Relaxed structures: I4/mmm MoSi2(101) on C2/m Ga2O3(100)

5 cells of MoSi2(101) on 4 of Ga2O3(100), with [13-1] along [011]; the film is strained by +2.9% and +1.6% in the plane and −0.9% along its normal. The learned potential PET-MAD placed the film on the substrate, for up to three pairs of terminations. DFT then relaxed up to 6 Å on each side of the interface, with the rest of the substrate held and the rest of the film rigid, and the same atoms of each slab alone.

The interface (64 Ga, 20 Mo, 96 O and 40 Si atoms), relaxed in r2SCAN+rVV10:
220
Lattice="3.0397 5.807 0 -9.119 5.807 0 0 0 48" pbc="T T F"
O -1.522 1.219 6.907
O -4.56 4.522 6.925
O -1.52 4.522 6.925
O 1.52 4.522 6.925
O -7.601 7.026 6.907
O -4.562 7.026 6.907
O -1.522 7.026 6.907
O -4.56 10.329 6.925
Ga -6.081 5.777 7.184
Ga -3.042 5.777 7.184
Ga -0.002 5.777 7.184
Ga -6.081 11.584 7.184
Ga -1.52 2.866 7.784
Ga -7.6 8.673 7.784
Ga -4.56 8.673 7.784
Ga -1.52 8.673 7.784
O -3.04 2.854 8.846
O -0.001 2.854 8.846
O -6.08 8.661 8.846
O -3.04 8.661 8.846
O -6.079 5.8 9.075
O -3.04 5.8 9.075
O 0 5.8 9.075
O -6.079 11.607 9.075
Ga -7.599 5.769 10.089
Ga -4.559 5.769 10.089
Ga -1.52 5.769 10.089
Ga 1.52 5.769 10.089
Ga -3.042 2.958 10.795
Ga -0.002 2.958 10.795
Ga -6.081 8.765 10.795
Ga -3.042 8.765 10.795
O -4.561 4.153 10.93
O -1.522 4.153 10.93
O 1.518 4.153 10.93
O -4.561 9.96 10.93
O -1.521 1.573 10.999
O -7.6 7.38 10.999
O -4.561 7.38 10.999
O -1.521 7.38 10.999
O -3.04 2.749 12.818
O 0 2.749 12.818
O -6.079 8.556 12.818
O -3.04 8.556 12.818
O 0 0.141 12.906
O -6.079 5.948 12.906
O -3.04 5.948 12.906
O 0 5.948 12.906
Ga -1.52 1.353 12.986
Ga -7.599 7.16 12.986
Ga -4.559 7.16 12.986
Ga -1.52 7.16 12.986
Ga -6.079 4.341 13.794
Ga -3.04 4.341 13.794
Ga 0 4.341 13.794
Ga -6.079 10.148 13.794
O -4.559 4.299 14.833
O -1.52 4.299 14.833
O 1.52 4.299 14.833
O -4.559 10.106 14.833
O -1.52 1.485 14.917
O -7.599 7.292 14.917
O -4.559 7.292 14.917
O -1.52 7.292 14.917
Ga 0 1.442 15.956
Ga -6.079 7.249 15.956
Ga -3.04 7.249 15.956
Ga 0 7.249 15.956
Ga -4.559 4.431 16.763
Ga -1.52 4.431 16.763
Ga 1.52 4.431 16.763
O -6.079 5.643 16.843
O -3.04 5.643 16.843
O 0 5.643 16.843
Ga -4.559 10.237 16.763
O -6.079 11.45 16.843
O -3.04 3.035 16.931
O 0 3.035 16.931
O -6.079 8.842 16.931
O -3.04 8.842 16.931
O -1.52 1.599 18.848
O -4.559 4.206 18.76
O -1.52 4.206 18.76
O 1.52 4.206 18.76
O -7.599 7.405 18.848
O -4.559 7.405 18.848
O -1.52 7.405 18.848
O -4.559 10.013 18.76
Ga -3.04 2.811 18.928
Ga 0 2.811 18.928
Ga -6.079 8.618 18.928
Ga -3.04 8.618 18.928
Ga -7.599 5.799 19.736
Ga -4.559 5.799 19.736
Ga -1.52 5.799 19.736
Ga 1.52 5.799 19.736
O -6.079 5.756 20.774
O -3.04 5.756 20.774
O 0 5.756 20.774
O -6.079 11.563 20.774
O -3.04 2.942 20.858
O 0 2.942 20.858
O -6.079 8.749 20.858
O -3.04 8.749 20.858
Ga -1.52 2.9 21.897
Ga -7.599 8.707 21.897
Ga -4.559 8.707 21.897
Ga -1.52 8.707 21.897
Ga 0 0.081 22.705
Ga -6.079 5.888 22.705
Ga -3.04 5.888 22.705
Ga 0 5.888 22.705
O -1.52 1.293 22.785
O -7.599 7.1 22.785
O -4.559 7.1 22.785
O -1.52 7.1 22.785
O -4.559 4.492 22.873
O -1.52 4.492 22.873
O 1.52 4.492 22.873
O -4.559 10.299 22.873
O -3.021 5.628 24.671
O -6.102 5.686 24.7
O 0.019 5.656 24.711
O -3.034 8.873 24.747
O -6.077 11.506 24.73
O -3.009 3.014 24.768
O -0.004 3.007 24.833
Ga -1.515 4.228 24.841
Ga 1.507 4.248 24.828
Ga -4.545 10.093 24.839
Ga -4.54 4.247 24.855
O -6.085 8.872 24.89
Ga -3.017 7.246 25.578
Ga 0.114 7.248 25.711
Ga -0.011 1.441 25.841
Ga -6.179 7.238 25.765
O -4.543 7.119 26.581
O -1.482 7.221 26.609
O 1.498 4.437 26.723
O -4.475 10.334 26.748
O -4.527 4.321 26.772
O -1.561 4.29 26.775
O -1.51 1.402 26.944
O -7.649 7.261 26.937
Ga -6.04 10.053 27.603
Ga -0.028 4.577 27.699
Ga -6.035 4.366 27.817
Ga -3.046 4.313 27.852
O -5.87 8.459 28.424
Ga -4.456 7.236 28.473
Ga -1.596 7.268 28.497
O -3.011 5.956 28.625
O -3.036 8.52 28.552
O -0.177 6.044 28.785
O 0.112 3.29 28.977
O -5.809 5.816 28.981
Ga -1.5 1.058 29.119
O -3.363 2.923 29.091
Ga -7.464 7.751 29.083
O -6.344 11.103 29.08
Si -0.087 3.442 30.713
Si -6.232 5.802 30.722
Si -6.19 10.51 30.727
Si -3.159 2.52 30.819
Si -3.201 7.081 31.025
Mo -1.032 6.016 31.632
Mo -1.09 1.35 31.673
Mo -4.067 4.838 31.723
Mo -7.134 8.231 31.658
Mo -4.08 9.43 31.678
Si -1.89 3.721 32.547
Si 1.126 4.85 32.5
Si -8.044 6.003 32.56
Si -5.03 7.155 32.588
Si -1.895 8.38 32.606
Si 0.265 2.515 33.524
Si -5.842 4.844 33.539
Si -2.781 6.02 33.545
Si 0.249 7.168 33.528
Si -5.832 9.492 33.525
Mo -3.659 3.708 34.537
Mo -0.619 4.876 34.506
Mo 2.417 6.028 34.53
Mo -6.703 7.186 34.537
Mo -3.661 8.357 34.546
Si -1.498 2.571 35.493
Si 1.54 3.734 35.492
Si -7.585 4.889 35.504
Si -4.543 6.052 35.51
Si -1.494 7.218 35.509
Si 0.679 1.382 36.465
Si -5.401 3.704 36.465
Si -2.361 4.866 36.465
Si 0.679 6.027 36.465
Si -5.4 8.35 36.465
Mo -3.238 2.564 37.427
Mo -0.199 3.725 37.427
Mo -6.278 6.048 37.427
Mo -3.238 7.21 37.427
Mo -6.278 10.694 37.427
Si -1.075 1.429 38.451
Si -4.114 4.914 38.451
Si -1.075 6.075 38.451
Si -7.154 8.398 38.451
Si -4.114 9.559 38.451
Si -1.932 3.72 39.4
Si 1.107 4.882 39.4
Si -8.012 6.043 39.4
Si -4.972 7.205 39.4
Si -1.932 8.366 39.4
Mo 0.217 2.623 40.303
Mo -5.862 4.946 40.303
Mo -2.823 6.108 40.303
Mo 0.217 7.269 40.303
Mo -5.862 9.592 40.303
Si -3.706 3.825 41.124
Si -0.666 4.986 41.124
Si 2.373 6.148 41.124
Si -6.746 7.309 41.124
Si -3.706 8.47 41.124

The strained slab of I4/mmm MoSi2(101) alone (20 Mo and 40 Si atoms), relaxed in r2SCAN+rVV10:
60
Lattice="3.0397 5.807 0 -9.119 5.807 0 0 0 24" pbc="T T F"
Si -3.142 2.408 6.827
Si -0.102 3.569 6.827
Si -6.182 5.892 6.827
Si -3.142 7.053 6.827
Si -6.182 10.538 6.827
Mo -0.991 1.313 7.687
Mo -4.03 4.798 7.687
Mo -0.991 5.959 7.687
Mo -7.07 8.282 7.687
Mo -4.03 9.443 7.687
Si -1.882 3.695 8.576
Si 1.157 4.856 8.576
Si -7.962 6.017 8.576
Si -4.922 7.179 8.576
Si -1.882 8.34 8.576
Si 0.297 2.509 9.533
Si -5.782 4.831 9.533
Si -2.743 5.993 9.533
Si 0.297 7.154 9.533
Si -5.782 9.477 9.533
Mo -3.616 3.684 10.557
Mo -0.577 4.846 10.557
Mo 2.463 6.007 10.557
Mo -6.656 7.168 10.557
Mo -3.616 8.33 10.557
Si -1.453 2.546 11.51
Si 1.587 3.707 11.51
Si -7.532 4.869 11.51
Si -4.492 6.03 11.51
Si -1.453 7.191 11.51
Si -5.354 3.686 12.479
Si -2.314 4.847 12.479
Si 0.725 6.008 12.479
Si -8.394 7.17 12.479
Si -5.354 8.331 12.479
Mo -3.192 2.545 13.441
Mo -0.152 3.707 13.441
Mo -6.231 6.029 13.441
Mo -3.192 7.191 13.441
Mo -6.231 10.675 13.441
Si -1.028 1.411 14.464
Si -4.068 4.895 14.464
Si -1.028 6.056 14.464
Si -7.107 8.379 14.464
Si -4.068 9.54 14.464
Si -1.886 3.702 15.414
Si 1.154 4.863 15.414
Si -7.965 6.024 15.414
Si -4.926 7.186 15.414
Si -1.886 8.347 15.414
Mo 0.263 2.605 16.317
Mo -5.816 4.927 16.317
Mo -2.776 6.089 16.317
Mo 0.263 7.25 16.317
Mo -5.816 9.573 16.317
Si -3.659 3.806 17.137
Si -0.62 4.968 17.137
Si 2.42 6.129 17.137
Si -6.699 7.29 17.137
Si -3.659 8.452 17.137
